Relaxed structures from a DFT study of an adatom of Sb on free-standing monolayer 2H-MoTe2

They can include metastable forms and reference structures, such as a clean host or a free molecule. Learned potentials proposed many of the starting structures, and made any amorphous part.

A slab (Mo36SbTe72, charge +2, net moment 1 μB), relaxed in r2SCAN+rVV10:
109
Lattice="21.2375 0 0 -10.6187 18.3922 0 0 0 20" pbc="T T F"
Te 10.612 2.047 7.106
Te 14.147 2.05 7.114
Te 3.551 2.056 7.123
Te 7.08 2.051 7.111
Te 17.677 2.057 7.11
Te -1.778 5.109 7.13
Te 1.787 5.101 7.14
Te 5.31 5.112 7.131
Te 8.845 5.115 7.108
Te 12.38 5.115 7.102
Te 15.918 5.117 7.115
Te -3.543 8.175 7.115
Te 0.006 8.155 7.14
Te 3.546 8.174 7.124
Te 7.08 8.175 7.115
Te 10.613 8.176 7.108
Te 14.152 8.18 7.106
Te -5.312 11.241 7.111
Te -1.766 11.236 7.116
Te 1.778 11.236 7.123
Te 5.314 11.237 7.124
Te 8.848 11.239 7.13
Te 12.383 11.236 7.111
Te -7.091 14.305 7.125
Te -3.542 14.308 7.109
Te 0.006 14.305 7.116
Te 3.561 14.311 7.139
Te 7.096 14.296 7.14
Te 10.614 14.29 7.123
Te -8.845 17.369 7.111
Te -5.315 17.383 7.125
Te -1.772 17.373 7.111
Te 1.769 17.374 7.115
Te 5.306 17.38 7.13
Te 0.006 2.06 7.193
Te 8.838 17.358 7.192
Mo 3.521 0.019 8.925
Mo 7.083 0.013 8.912
Mo 10.616 0.007 8.908
Mo 14.153 0.008 8.92
Mo 17.65 0.059 8.943
Mo 5.323 3.061 8.928
Mo 8.848 3.072 8.907
Mo 12.377 3.074 8.904
Mo 15.911 3.076 8.916
Mo 19.393 3.081 8.943
Mo 0.002 6.094 8.938
Mo 3.544 6.14 8.934
Mo 7.085 6.136 8.915
Mo 10.616 6.133 8.904
Mo 14.146 6.138 8.904
Mo 17.69 6.133 8.92
Mo -1.776 9.192 8.916
Mo 1.781 9.192 8.924
Mo 5.316 9.193 8.921
Mo 8.849 9.19 8.915
Mo 12.383 9.195 8.907
Mo 15.922 9.196 8.907
Mo -3.542 12.264 8.907
Mo 0.004 12.26 8.913
Mo 3.549 12.255 8.924
Mo 7.074 12.254 8.934
Mo 10.63 12.254 8.928
Mo 14.15 12.253 8.911
Mo -5.312 15.33 8.911
Mo -1.772 15.329 8.907
Mo 1.771 15.336 8.916
Mo 5.343 15.345 8.938
Mo 12.363 15.334 8.925
Mo -10.569 18.363 8.933
Mo 1.837 3.078 8.958
Mo 8.873 15.266 8.958
Te 3.592 2.043 10.749
Te 7.102 2.046 10.717
Te 10.614 2.05 10.704
Te -0.039 2.06 10.666
Te 14.13 2.059 10.71
Te -1.796 5.134 10.737
Te 1.797 5.134 10.744
Te 5.328 5.116 10.719
Te 8.855 5.112 10.708
Te 12.379 5.116 10.703
Te 15.902 5.127 10.709
Te -3.552 8.185 10.712
Te 0 8.172 10.712
Te 3.55 8.186 10.727
Te 7.086 8.172 10.718
Te 10.62 8.169 10.707
Te 14.151 8.177 10.704
Te -5.309 11.24 10.705
Te -1.772 11.242 10.707
Te 1.769 11.241 10.717
Te 5.305 11.227 10.727
Te 8.853 11.221 10.719
Te 12.399 11.22 10.717
Te -7.078 14.297 10.704
Te -3.539 14.306 10.705
Te -0.002 14.307 10.707
Te 3.543 14.308 10.712
Te 7.073 14.271 10.743
Te 10.646 14.262 10.749
Te -8.815 17.351 10.739
Te -5.301 17.375 10.704
Te -1.769 17.372 10.705
Te 1.756 17.377 10.712
Te 5.275 17.382 10.736
Te 8.815 17.398 10.67
Te 17.641 2.078 10.755
Sb 20.355 0.516 12.898

A slab (Mo36SbTe72, net moment 1 μB), relaxed in r2SCAN+rVV10:
109
Lattice="21.2375 0 0 -10.6187 18.3922 0 0 0 20" pbc="T T F"
Te 7.079 2.044 6.941
Te 10.621 2.044 6.933
Te 14.159 2.044 6.934
Te 17.701 2.043 6.946
Te -0.004 2.058 6.919
Te 3.546 2.063 6.907
Te -1.77 5.115 6.934
Te 1.77 5.106 6.95
Te 5.311 5.116 6.933
Te 8.85 5.111 6.933
Te 12.39 5.11 6.939
Te 15.93 5.11 6.935
Te -3.537 8.175 6.944
Te 0.002 8.175 6.94
Te 3.539 8.176 6.938
Te 7.078 8.176 6.941
Te 10.619 8.174 6.934
Te 14.16 8.174 6.935
Te -5.303 11.235 6.934
Te -1.767 11.24 6.94
Te 1.771 11.241 6.946
Te 5.309 11.242 6.938
Te 8.845 11.236 6.932
Te 12.39 11.241 6.945
Te -7.067 14.291 6.919
Te -3.541 14.306 6.95
Te 0.002 14.304 6.938
Te 3.541 14.305 6.939
Te 10.61 14.293 6.913
Te -5.288 17.365 6.907
Te -1.762 17.369 6.933
Te 1.772 17.37 6.942
Te 5.305 17.37 6.933
Te 8.837 17.368 6.914
Te 7.086 14.309 6.952
Te -8.848 17.369 6.977
Mo 3.611 0.04 8.702
Mo 10.618 0.004 8.731
Mo 14.163 0.003 8.732
Mo 21.173 0.031 8.72
Mo 1.774 3.041 8.729
Mo -1.756 3.077 8.731
Mo 5.298 3.072 8.725
Mo 8.855 3.07 8.728
Mo 12.39 3.062 8.73
Mo 15.923 3.069 8.731
Mo -3.539 6.127 8.733
Mo -0.008 6.133 8.735
Mo 3.548 6.135 8.733
Mo 7.081 6.128 8.731
Mo 10.616 6.133 8.73
Mo 14.163 6.133 8.731
Mo -5.312 9.197 8.733
Mo -1.764 9.199 8.736
Mo 1.771 9.193 8.736
Mo 5.306 9.2 8.734
Mo 8.853 9.198 8.731
Mo 12.389 9.188 8.73
Mo -7.062 12.264 8.731
Mo -3.541 12.253 8.735
Mo -0.002 12.265 8.737
Mo 3.544 12.265 8.736
Mo 7.083 12.253 8.734
Mo 10.604 12.269 8.727
Mo -5.327 15.341 8.729
Mo -1.762 15.333 8.734
Mo 1.771 15.323 8.735
Mo 5.304 15.335 8.734
Mo 8.876 15.341 8.733
Mo 12.384 15.251 8.718
Mo -3.539 18.379 8.725
Mo 7.08 18.374 8.728
Te -8.843 17.371 10.395
Te 3.549 2.04 10.534
Te 7.078 2.044 10.513
Te 10.619 2.046 10.527
Te 14.159 2.045 10.528
Te 17.7 2.042 10.514
Te -0.005 2.051 10.537
Te -1.771 5.112 10.533
Te 1.773 5.099 10.517
Te 5.313 5.108 10.527
Te 8.85 5.109 10.526
Te 12.389 5.109 10.522
Te 15.928 5.108 10.528
Te -3.539 8.174 10.525
Te 0.002 8.173 10.533
Te 3.541 8.174 10.532
Te 7.08 8.174 10.523
Te 10.619 8.174 10.527
Te 14.158 8.173 10.528
Te -5.307 11.235 10.533
Te -1.769 11.241 10.533
Te 1.771 11.241 10.527
Te 5.312 11.241 10.531
Te 8.85 11.237 10.53
Te 12.388 11.241 10.514
Te -7.075 14.295 10.537
Te -3.545 14.311 10.517
Te 0.001 14.307 10.532
Te 3.542 14.307 10.532
Te 7.089 14.311 10.517
Te 10.62 14.296 10.542
Te -5.307 17.379 10.534
Te -1.768 17.374 10.528
Te 1.771 17.373 10.524
Te 5.309 17.373 10.531
Te 8.844 17.374 10.543
Sb -8.872 17.349 13.093

A slab (Mo36SbTe72, net moment 3 μB), relaxed in r2SCAN+rVV10:
109
Lattice="21.2375 0 0 -10.6187 18.3922 0 0 0 20" pbc="T T F"
Te -0.001 2.044 6.661
Te 3.54 2.041 6.667
Te 7.08 2.044 6.661
Te 10.619 2.043 6.662
Te 14.159 2.043 6.661
Te 17.698 2.043 6.662
Te -1.77 5.109 6.662
Te 1.769 5.108 6.662
Te 5.31 5.108 6.662
Te 8.849 5.109 6.662
Te 12.389 5.109 6.661
Te 15.928 5.109 6.661
Te -3.539 8.174 6.661
Te 0 8.174 6.661
Te 3.54 8.173 6.663
Te 7.079 8.174 6.662
Te 10.619 8.174 6.661
Te 14.158 8.174 6.661
Te -5.309 11.239 6.662
Te -1.769 11.239 6.662
Te 1.77 11.239 6.662
Te 5.31 11.239 6.662
Te 8.849 11.239 6.662
Te 12.389 11.239 6.662
Te -7.079 14.303 6.661
Te -3.54 14.304 6.662
Te -0.001 14.305 6.663
Te 3.54 14.305 6.662
Te 7.08 14.305 6.663
Te 10.62 14.304 6.662
Te -8.847 17.371 6.667
Te -5.31 17.37 6.667
Te -1.769 17.371 6.662
Te 1.77 17.37 6.661
Te 5.309 17.37 6.661
Te 8.849 17.371 6.662
Mo -0.003 0.003 8.456
Mo 3.54 -0.001 8.465
Mo 7.083 0.003 8.456
Mo 10.62 -0.001 8.456
Mo 14.159 -0.001 8.456
Mo 17.697 -0.001 8.456
Mo -1.77 3.065 8.456
Mo 1.765 3.066 8.457
Mo 5.314 3.065 8.457
Mo 8.85 3.065 8.456
Mo 12.389 3.065 8.456
Mo 15.928 3.065 8.456
Mo -3.54 6.131 8.456
Mo 0 6.131 8.456
Mo 3.54 6.128 8.457
Mo 7.08 6.131 8.456
Mo 10.619 6.131 8.456
Mo 14.159 6.13 8.456
Mo -5.309 9.195 8.456
Mo -1.77 9.196 8.456
Mo 1.77 9.196 8.456
Mo 5.31 9.195 8.456
Mo 8.849 9.195 8.456
Mo 12.389 9.195 8.456
Mo -7.079 12.26 8.457
Mo -3.539 12.26 8.456
Mo 0 12.261 8.456
Mo 3.54 12.261 8.456
Mo 7.08 12.261 8.456
Mo 10.618 12.26 8.457
Mo -8.847 15.322 8.457
Mo -5.311 15.321 8.457
Mo -1.771 15.327 8.457
Mo 1.77 15.327 8.456
Mo 5.31 15.327 8.456
Mo 8.851 15.327 8.457
Te -0.003 2.045 10.255
Te 3.54 2.047 10.251
Te 7.083 2.045 10.255
Te 10.62 2.043 10.251
Te 14.159 2.043 10.25
Te 17.697 2.043 10.25
Te -1.77 5.109 10.25
Te 1.769 5.109 10.252
Te 5.311 5.109 10.252
Te 8.85 5.109 10.251
Te 12.389 5.109 10.25
Te 15.928 5.109 10.25
Te -3.539 8.174 10.25
Te 0 8.174 10.251
Te 3.54 8.173 10.251
Te 7.08 8.174 10.251
Te 10.619 8.174 10.251
Te 14.159 8.174 10.25
Te -5.309 11.238 10.251
Te -1.769 11.239 10.251
Te 1.77 11.239 10.251
Te 5.31 11.239 10.251
Te 8.849 11.239 10.251
Te 12.388 11.238 10.251
Te -7.079 14.3 10.255
Te -3.539 14.303 10.252
Te 0 14.305 10.25
Te 3.54 14.305 10.251
Te 7.08 14.305 10.25
Te 10.619 14.303 10.252
Te -8.853 17.368 10.25
Te -5.305 17.368 10.25
Te -1.768 17.371 10.252
Te 1.771 17.37 10.251
Te 5.309 17.37 10.251
Te 8.848 17.371 10.252
Sb -7.068 18.365 13.339

A slab (Mo36SbTe72, charge +1, net moment 2 μB), relaxed in r2SCAN+rVV10:
109
Lattice="21.2375 0 0 -10.6187 18.3922 0 0 0 20" pbc="T T F"
Te 3.558 2.046 6.903
Te 7.085 2.048 6.911
Te 10.619 2.047 6.917
Te 14.153 2.048 6.912
Te 17.68 2.047 6.905
Te -1.781 5.125 6.905
Te 1.781 5.125 6.905
Te 5.311 5.111 6.931
Te 8.851 5.112 6.911
Te 12.387 5.112 6.911
Te 15.927 5.111 6.933
Te -3.545 8.178 6.913
Te 0 8.166 6.935
Te 3.545 8.179 6.913
Te 7.082 8.174 6.911
Te 10.619 8.174 6.916
Te 14.156 8.174 6.911
Te -5.311 11.238 6.917
Te -1.771 11.238 6.911
Te 1.771 11.238 6.91
Te 5.311 11.238 6.917
Te 8.85 11.236 6.91
Te 12.387 11.235 6.91
Te -7.079 14.297 6.91
Te -3.542 14.305 6.909
Te 0 14.306 6.915
Te 3.543 14.306 6.91
Te 7.079 14.298 6.911
Te 10.618 14.301 6.93
Te -8.842 17.353 6.902
Te -5.318 17.375 6.932
Te -1.771 17.373 6.909
Te 1.772 17.374 6.91
Te 5.318 17.376 6.934
Te 8.842 17.353 6.903
Te 0 2.044 6.993
Mo 3.51 0.017 8.718
Mo 7.086 0.011 8.711
Mo 14.151 0.011 8.712
Mo 17.728 0.017 8.72
Mo 1.855 3.115 8.717
Mo 5.316 3.051 8.718
Mo 8.847 3.072 8.71
Mo 12.391 3.072 8.711
Mo 15.922 3.051 8.719
Mo 19.383 3.115 8.718
Mo -3.53 6.144 8.72
Mo 0 6.098 8.721
Mo 3.53 6.144 8.719
Mo 7.09 6.137 8.712
Mo 10.619 6.127 8.71
Mo 14.148 6.137 8.713
Mo -1.782 9.199 8.713
Mo 1.783 9.199 8.713
Mo 5.314 9.191 8.711
Mo 8.846 9.197 8.709
Mo 12.392 9.197 8.71
Mo 15.924 9.191 8.711
Mo 10.619 12.248 8.711
Mo -3.537 12.264 8.708
Mo 0 12.256 8.706
Mo 3.537 12.264 8.708
Mo 7.086 12.26 8.71
Mo 14.151 12.26 8.71
Mo -8.833 15.328 8.716
Mo -5.315 15.315 8.71
Mo -1.776 15.331 8.705
Mo 1.776 15.332 8.706
Mo 5.315 15.315 8.711
Mo 8.833 15.328 8.717
Mo 10.619 18.294 8.716
Mo 0 18.39 8.707
Te 0.001 2.043 10.325
Te 3.567 2.045 10.531
Te 7.093 2.045 10.514
Te 10.618 2.044 10.501
Te 14.144 2.045 10.515
Te 17.671 2.045 10.533
Te -1.784 5.133 10.533
Te 1.785 5.132 10.533
Te 5.319 5.114 10.501
Te 8.853 5.111 10.51
Te 12.384 5.111 10.511
Te 15.919 5.114 10.502
Te -3.547 8.187 10.516
Te 0 8.174 10.496
Te 3.548 8.187 10.515
Te 7.083 8.177 10.51
Te 10.619 8.174 10.502
Te 14.154 8.177 10.511
Te -5.31 11.241 10.501
Te -1.77 11.244 10.507
Te 1.77 11.243 10.506
Te 5.31 11.24 10.501
Te 8.849 11.234 10.509
Te 12.389 11.234 10.509
Te -7.073 14.292 10.513
Te -3.538 14.305 10.505
Te 0 14.307 10.495
Te 3.538 14.305 10.506
Te 7.073 14.292 10.513
Te 10.619 14.294 10.499
Te -8.836 17.345 10.53
Te 8.837 17.345 10.531
Te -5.311 17.371 10.494
Te -1.768 17.37 10.505
Te 1.768 17.37 10.506
Te 5.312 17.372 10.495
Sb 0.006 2.042 13.098

A slab (Mo36SbTe72, charge +1), relaxed in r2SCAN+rVV10:
109
Lattice="21.2375 0 0 -10.6187 18.3922 0 0 0 20" pbc="T T F"
Te 10.608 2.046 7.091
Te 14.142 2.042 7.094
Te 3.538 2.061 7.123
Te 7.073 2.053 7.1
Te 17.675 2.058 7.087
Te -1.769 5.11 7.126
Te 1.781 5.097 7.149
Te 5.304 5.115 7.129
Te 8.839 5.117 7.103
Te 12.377 5.117 7.086
Te 15.923 5.125 7.094
Te -3.535 8.177 7.103
Te 0.01 8.157 7.138
Te 3.543 8.171 7.136
Te 7.075 8.178 7.121
Te 10.608 8.181 7.102
Te 14.152 8.184 7.092
Te -5.308 11.239 7.094
Te -1.759 11.232 7.109
Te 1.782 11.233 7.128
Te 5.314 11.239 7.135
Te 8.842 11.242 7.13
Te 12.378 11.241 7.1
Te -7.083 14.299 7.095
Te -3.534 14.302 7.09
Te 0.012 14.3 7.109
Te 3.56 14.306 7.137
Te 7.096 14.302 7.148
Te 10.603 14.299 7.122
Te -8.838 17.365 7.077
Te -5.306 17.378 7.094
Te -1.768 17.37 7.094
Te 1.77 17.367 7.102
Te 5.309 17.37 7.124
Te 0.003 2.058 7.17
Te 8.838 17.362 7.17
Mo 3.534 0 8.892
Mo 7.083 0.007 8.89
Mo 10.618 0.003 8.891
Mo 14.148 0.003 8.904
Mo 17.661 0.065 8.919
Mo 5.318 3.063 8.919
Mo 8.845 3.069 8.893
Mo 12.375 3.074 8.883
Mo 15.906 3.079 8.885
Mo 19.395 3.064 8.92
Mo 0.005 6.106 8.938
Mo 3.543 6.133 8.94
Mo 7.081 6.134 8.915
Mo 10.615 6.134 8.892
Mo 14.146 6.139 8.883
Mo 17.69 6.14 8.905
Mo -5.311 9.197 8.891
Mo -1.774 9.191 8.91
Mo 1.776 9.193 8.93
Mo 5.314 9.194 8.929
Mo 8.848 9.194 8.915
Mo 12.384 9.199 8.894
Mo -3.539 12.262 8.891
Mo 0.005 12.259 8.91
Mo 3.546 12.259 8.929
Mo 7.079 12.259 8.939
Mo 10.626 12.257 8.919
Mo 14.155 12.256 8.89
Mo -8.852 15.333 8.892
Mo -5.307 15.327 8.883
Mo -1.769 15.327 8.891
Mo 1.772 15.334 8.91
Mo 5.334 15.337 8.937
Mo -10.562 18.36 8.903
Mo 1.808 3.067 8.961
Mo 8.867 15.293 8.961
Te -0.053 2.023 10.683
Te 3.58 2.023 10.725
Te 7.097 2.037 10.7
Te 10.616 2.048 10.685
Te 14.133 2.059 10.685
Te 17.629 2.083 10.721
Te -1.799 5.115 10.716
Te 1.785 5.123 10.744
Te 5.326 5.106 10.72
Te 8.858 5.107 10.696
Te 12.383 5.113 10.683
Te 15.903 5.124 10.686
Te -3.553 8.182 10.701
Te -0.007 8.172 10.716
Te 3.546 8.181 10.731
Te 7.088 8.17 10.718
Te 10.626 8.169 10.697
Te 14.154 8.176 10.685
Te -5.309 11.241 10.686
Te -1.776 11.243 10.697
Te 1.765 11.243 10.719
Te 5.307 11.232 10.73
Te 8.86 11.228 10.719
Te 12.404 11.228 10.7
Te -7.071 14.302 10.68
Te -3.541 14.307 10.684
Te -0.005 14.31 10.697
Te 3.538 14.314 10.715
Te 7.074 14.286 10.743
Te 10.657 14.282 10.726
Te -8.814 17.351 10.701
Te -5.301 17.366 10.681
Te -1.77 17.371 10.685
Te 1.757 17.379 10.7
Te 5.289 17.393 10.716
Te 8.84 17.427 10.68
Sb 20.305 0.536 12.923

A slab (Mo36SbTe72, charge +1, net moment 4 μB), relaxed in r2SCAN+rVV10:
109
Lattice="21.2375 0 0 -10.6187 18.3922 0 0 0 20" pbc="T T F"
Te -1.789 5.189 6.903
Te -8.799 17.317 6.911
Te 3.549 2.034 6.968
Te 7.085 2.046 6.98
Te 10.615 2.047 6.984
Te 17.683 2.031 7.015
Te 14.158 2.051 6.993
Te 1.765 5.125 6.968
Te 5.3 5.104 7.006
Te 8.847 5.11 6.983
Te 12.388 5.112 6.989
Te 15.93 5.13 6.992
Te -3.55 8.197 6.99
Te 0.003 8.175 7.013
Te 3.544 8.179 6.98
Te 7.079 8.171 6.983
Te 10.615 8.171 6.984
Te 14.152 8.181 6.982
Te -5.304 11.244 6.985
Te -1.766 11.247 6.983
Te 1.772 11.243 6.985
Te 5.31 11.233 6.984
Te 8.851 11.234 6.988
Te 12.391 11.23 6.983
Te -7.066 14.286 6.989
Te -3.533 14.306 6.983
Te 0.001 14.307 6.987
Te 3.541 14.301 6.991
Te 7.083 14.296 6.995
Te 10.637 14.292 6.993
Te 5.278 17.35 6.954
Te -5.311 17.374 7.013
Te -1.767 17.372 6.984
Te 1.77 17.375 6.993
Te 8.831 17.351 7.004
Te -0.045 2.019 7.114
Mo 3.487 0 8.788
Mo 7.096 0.016 8.784
Mo 10.615 0.007 8.783
Mo 5.309 3.035 8.785
Mo 1.865 3.122 8.776
Mo 8.845 3.07 8.782
Mo 12.38 3.065 8.783
Mo 15.915 3.093 8.788
Mo -1.883 3.303 8.786
Mo -0.027 6.09 8.788
Mo 3.513 6.146 8.786
Mo 7.084 6.133 8.782
Mo 10.615 6.13 8.781
Mo 14.158 6.145 8.783
Mo -3.519 6.151 8.788
Mo -1.781 9.214 8.785
Mo 1.792 9.204 8.785
Mo 5.311 9.189 8.783
Mo 8.847 9.191 8.782
Mo 12.384 9.192 8.782
Mo 15.915 9.207 8.783
Mo 7.075 12.25 8.783
Mo 14.16 12.247 8.783
Mo -3.532 12.267 8.784
Mo 0.002 12.262 8.783
Mo 3.543 12.255 8.783
Mo 10.63 12.25 8.784
Mo -8.823 15.332 8.788
Mo -5.303 15.309 8.785
Mo -1.769 15.33 8.783
Mo 1.77 15.326 8.783
Mo 5.309 15.342 8.785
Mo 8.865 15.301 8.789
Mo -10.494 18.176 8.788
Mo 7.003 18.331 8.787
Mo 3.558 18.386 8.785
Te -0.042 2.022 10.315
Te 3.55 2.036 10.597
Te 7.089 2.046 10.587
Te 10.615 2.047 10.581
Te 14.151 2.05 10.577
Te 17.676 2.031 10.557
Te 1.768 5.124 10.597
Te 5.306 5.107 10.562
Te 8.848 5.111 10.58
Te 12.385 5.112 10.576
Te 15.925 5.134 10.58
Te -3.553 8.203 10.58
Te 0.004 8.178 10.559
Te 3.546 8.182 10.588
Te 7.08 8.171 10.581
Te 10.615 8.171 10.578
Te 14.151 8.182 10.583
Te -5.304 11.244 10.581
Te -1.766 11.249 10.585
Te 1.772 11.244 10.582
Te 5.309 11.232 10.581
Te 8.85 11.232 10.577
Te 12.392 11.228 10.583
Te -7.063 14.281 10.582
Te -3.531 14.306 10.584
Te 0.001 14.307 10.579
Te 3.54 14.3 10.576
Te 7.078 14.291 10.576
Te 10.638 14.286 10.58
Te 5.275 17.349 10.617
Te 8.826 17.344 10.57
Te -5.307 17.374 10.558
Te -1.765 17.372 10.582
Te 1.768 17.374 10.574
Te -1.792 5.198 10.671
Te -8.791 17.309 10.664
Sb 0.129 2.119 13.097

A slab (Mo36SbTe72, charge +1, net moment 2 μB), relaxed in HSE06:
109
Lattice="21.0747 0 0 -10.5374 18.2512 0 0 0 20" pbc="T T F"
Te 3.53 2.031 6.903
Te 7.032 2.03 6.908
Te 10.538 2.029 6.916
Te 14.043 2.03 6.908
Te 17.546 2.031 6.902
Te -1.767 5.083 6.901
Te 1.768 5.082 6.902
Te 5.271 5.07 6.929
Te 8.783 5.072 6.906
Te 12.292 5.072 6.905
Te 15.805 5.071 6.929
Te -3.517 8.117 6.907
Te 0.001 8.102 6.933
Te 3.518 8.116 6.908
Te 7.028 8.112 6.905
Te 10.538 8.112 6.912
Te 14.048 8.112 6.905
Te -5.269 11.153 6.916
Te -1.756 11.153 6.91
Te 1.757 11.152 6.909
Te 5.27 11.153 6.916
Te 8.782 11.151 6.905
Te 12.293 11.151 6.906
Te -7.022 14.189 6.908
Te -3.513 14.196 6.91
Te 0 14.196 6.919
Te 3.514 14.196 6.91
Te 7.024 14.189 6.908
Te 10.538 14.194 6.929
Te -8.775 17.221 6.903
Te -5.276 17.242 6.934
Te -1.757 17.238 6.91
Te 1.758 17.238 6.91
Te 5.278 17.242 6.933
Te 8.776 17.221 6.902
Te 0.001 2.027 6.997
Mo 3.482 0.018 8.711
Mo 7.035 0.011 8.704
Mo 14.041 0.011 8.703
Mo 17.594 0.018 8.71
Mo 5.277 3.025 8.708
Mo 8.778 3.049 8.7
Mo 12.297 3.049 8.7
Mo 15.798 3.025 8.707
Mo 1.841 3.091 8.711
Mo 19.234 3.091 8.711
Mo 0 6.048 8.709
Mo -3.501 6.099 8.707
Mo 3.502 6.099 8.707
Mo 7.037 6.091 8.7
Mo 10.538 6.079 8.697
Mo 14.038 6.091 8.7
Mo -1.77 9.128 8.703
Mo 1.771 9.128 8.703
Mo 5.273 9.119 8.699
Mo 8.777 9.128 8.697
Mo 12.298 9.128 8.697
Mo 15.803 9.119 8.699
Mo -3.507 12.17 8.7
Mo 0.001 12.16 8.701
Mo 3.508 12.17 8.7
Mo 7.033 12.167 8.7
Mo 10.538 12.154 8.7
Mo 14.043 12.167 8.7
Mo -8.761 15.211 8.708
Mo -5.273 15.196 8.704
Mo -1.763 15.214 8.701
Mo 1.764 15.214 8.701
Mo 5.274 15.196 8.703
Mo 8.763 15.211 8.708
Mo 0.001 18.246 8.701
Mo 10.538 18.153 8.712
Te 0 2.028 10.321
Te 3.544 2.029 10.516
Te 7.041 2.03 10.498
Te 10.538 2.03 10.483
Te 14.035 2.03 10.498
Te 17.532 2.029 10.515
Te -1.772 5.096 10.514
Te 1.773 5.096 10.515
Te 5.279 5.076 10.48
Te 8.786 5.073 10.491
Te 12.289 5.073 10.491
Te 15.797 5.076 10.479
Te -3.521 8.124 10.497
Te 0.001 8.11 10.477
Te 3.522 8.125 10.498
Te 7.03 8.114 10.491
Te 10.538 8.112 10.48
Te 14.045 8.114 10.491
Te 8.782 11.148 10.491
Te 12.294 11.148 10.491
Te -5.269 11.153 10.483
Te -1.756 11.155 10.492
Te 1.757 11.155 10.492
Te 5.27 11.153 10.483
Te -7.017 14.181 10.499
Te -3.51 14.194 10.493
Te 0.001 14.195 10.483
Te 3.512 14.194 10.492
Te 7.019 14.181 10.498
Te 10.538 14.184 10.48
Te -8.766 17.21 10.516
Te -5.269 17.238 10.478
Te -1.754 17.237 10.493
Te 1.755 17.237 10.493
Te 5.271 17.238 10.477
Te 8.767 17.21 10.515
Sb -0.005 2.03 13.099

A slab (Mo36SbTe72, charge +1), relaxed in HSE06:
109
Lattice="21.0747 0 0 -10.5374 18.2512 0 0 0 20" pbc="T T F"
Te 3.511 2.044 7.128
Te 7.022 2.035 7.109
Te 10.528 2.028 7.104
Te 14.033 2.026 7.103
Te 17.539 2.042 7.089
Te -1.757 5.071 7.127
Te 1.768 5.056 7.147
Te 5.266 5.073 7.133
Te 8.774 5.075 7.113
Te 12.283 5.076 7.098
Te 15.8 5.086 7.102
Te -3.509 8.115 7.109
Te 0.008 8.095 7.139
Te 3.516 8.108 7.135
Te 7.023 8.113 7.125
Te 10.529 8.116 7.112
Te 14.045 8.12 7.104
Te -1.747 11.147 7.118
Te 1.766 11.148 7.129
Te -5.266 11.152 7.106
Te 5.273 11.153 7.135
Te 8.776 11.155 7.133
Te 12.286 11.153 7.109
Te -7.025 14.188 7.104
Te -3.506 14.192 7.102
Te 0.01 14.191 7.118
Te 3.53 14.197 7.14
Te 7.042 14.193 7.148
Te 10.523 14.189 7.128
Te -8.767 17.229 7.082
Te -5.262 17.242 7.104
Te -1.754 17.236 7.107
Te 1.755 17.233 7.11
Te 5.267 17.238 7.128
Te 0.004 2.041 7.167
Te 8.772 17.227 7.168
Mo 7.029 0.006 8.894
Mo 10.538 0.001 8.895
Mo 14.039 0 8.903
Mo 17.529 0.063 8.913
Mo 5.277 3.038 8.916
Mo 8.778 3.044 8.897
Mo 12.281 3.049 8.888
Mo 19.249 3.039 8.912
Mo 15.788 3.053 8.884
Mo -3.518 6.093 8.902
Mo 0.006 6.058 8.929
Mo 3.515 6.085 8.931
Mo 7.027 6.086 8.913
Mo 10.535 6.086 8.896
Mo 14.038 6.091 8.887
Mo -5.269 9.125 8.895
Mo -1.76 9.119 8.908
Mo 1.762 9.122 8.922
Mo 5.273 9.123 8.922
Mo 8.78 9.124 8.913
Mo 12.29 9.128 8.897
Mo -3.511 12.168 8.895
Mo 0.006 12.164 8.909
Mo 3.518 12.164 8.923
Mo 7.025 12.165 8.931
Mo 10.545 12.163 8.916
Mo 14.047 12.161 8.894
Mo -8.782 15.215 8.891
Mo -5.265 15.208 8.887
Mo -1.756 15.208 8.896
Mo 1.759 15.216 8.909
Mo 5.293 15.218 8.93
Mo -10.482 18.22 8.895
Mo -7.03 18.249 8.891
Mo 1.791 3.044 8.955
Mo 8.797 15.178 8.955
Te -0.053 2.002 10.665
Te 3.551 2.007 10.712
Te 7.041 2.023 10.694
Te 10.535 2.031 10.682
Te 14.029 2.041 10.678
Te 17.499 2.065 10.709
Te -1.782 5.074 10.701
Te 1.771 5.084 10.728
Te 5.283 5.068 10.707
Te 8.788 5.068 10.69
Te 12.289 5.073 10.68
Te 15.785 5.082 10.677
Te -3.522 8.117 10.693
Te -0.005 8.108 10.702
Te 3.518 8.118 10.714
Te 7.031 8.108 10.706
Te 10.543 8.107 10.69
Te 14.047 8.113 10.681
Te 5.266 11.146 10.715
Te 8.79 11.143 10.707
Te 12.307 11.143 10.694
Te -5.267 11.154 10.682
Te -1.759 11.154 10.69
Te 1.754 11.155 10.707
Te -7.017 14.192 10.675
Te -3.513 14.196 10.681
Te -0.002 14.198 10.691
Te 3.513 14.202 10.702
Te 7.019 14.176 10.728
Te 10.575 14.172 10.713
Te -8.749 17.219 10.69
Te -5.262 17.233 10.675
Te -1.756 17.237 10.682
Te 1.746 17.244 10.694
Te 5.252 17.258 10.702
Te 8.778 17.295 10.665
Sb 20.155 0.532 12.918
